Relaxed crystal structures

EuPtGe (P213), relaxed in r2SCAN:
{"group": "P2_13", "cell": {"a": 6.534}, "sites": [["Eu", "4a", 0.1243, 0.1243, 0.1243], ["Pt", "4a", 0.8277, 0.8277, 0.8277], ["Ge", "4a", 0.4225, 0.4225, 0.4225]]}

RbPtBi (P213), relaxed in r2SCAN:
{"group": "P2_13", "cell": {"a": 7.382}, "sites": [["Rb", "4a", 0.1085, 0.1085, 0.1085], ["Pt", "4a", 0.8473, 0.8473, 0.8473], ["Bi", "4a", 0.4106, 0.4106, 0.4106]]}

KPtBi (Pnma), no spin, relaxed in r2SCAN:
{"group": "Pnma", "cell": {"a": 8.45, "b": 4.906, "c": 7.635}, "sites": [["K", "4c", -0.015, 0.25, 0.6525], ["Pt", "4c", 0.1729, 0.25, 0.1084], ["Bi", "4c", 0.8423, 0.25, 0.0785]]}

KPtBi (P21/m), no spin, relaxed in r2SCAN:
{"group": "P2_1/m", "cell": {"a": 5.29, "b": 4.685, "c": 7.57, "beta": 93.8}, "sites": [["K", "2e", 0.2582, 0.25, 0.6646], ["Pt", "2e", 0.6628, 0.25, 0.0015], ["Bi", "2e", 0.1728, 0.25, 0.1427]]}

RbPtBi (P21/m), no spin, relaxed in r2SCAN:
{"group": "P2_1/m", "cell": {"a": 5.31, "b": 4.73, "c": 8.063, "beta": 93.99}, "sites": [["Rb", "2e", 0.2611, 0.25, 0.6651], ["Pt", "2e", 0.6607, 0.25, -0.0005], ["Bi", "2e", 0.1723, 0.25, 0.1297]]}

CsPtBi (P213), relaxed in r2SCAN:
{"group": "P2_13", "cell": {"a": 7.495}, "sites": [["Cs", "4a", 0.1074, 0.1074, 0.1074], ["Pt", "4a", 0.8505, 0.8505, 0.8505], ["Bi", "4a", 0.4047, 0.4047, 0.4047]]}

CsPtBi (P21/m), no spin, relaxed in r2SCAN:
{"group": "P2_1/m", "cell": {"a": 5.229, "b": 5.013, "c": 8.389, "beta": 94.04}, "sites": [["Cs", "2e", 0.2581, 0.25, 0.6638], ["Pt", "2e", 0.6558, 0.25, -0.0076], ["Bi", "2e", 0.1736, 0.25, 0.1094]]}
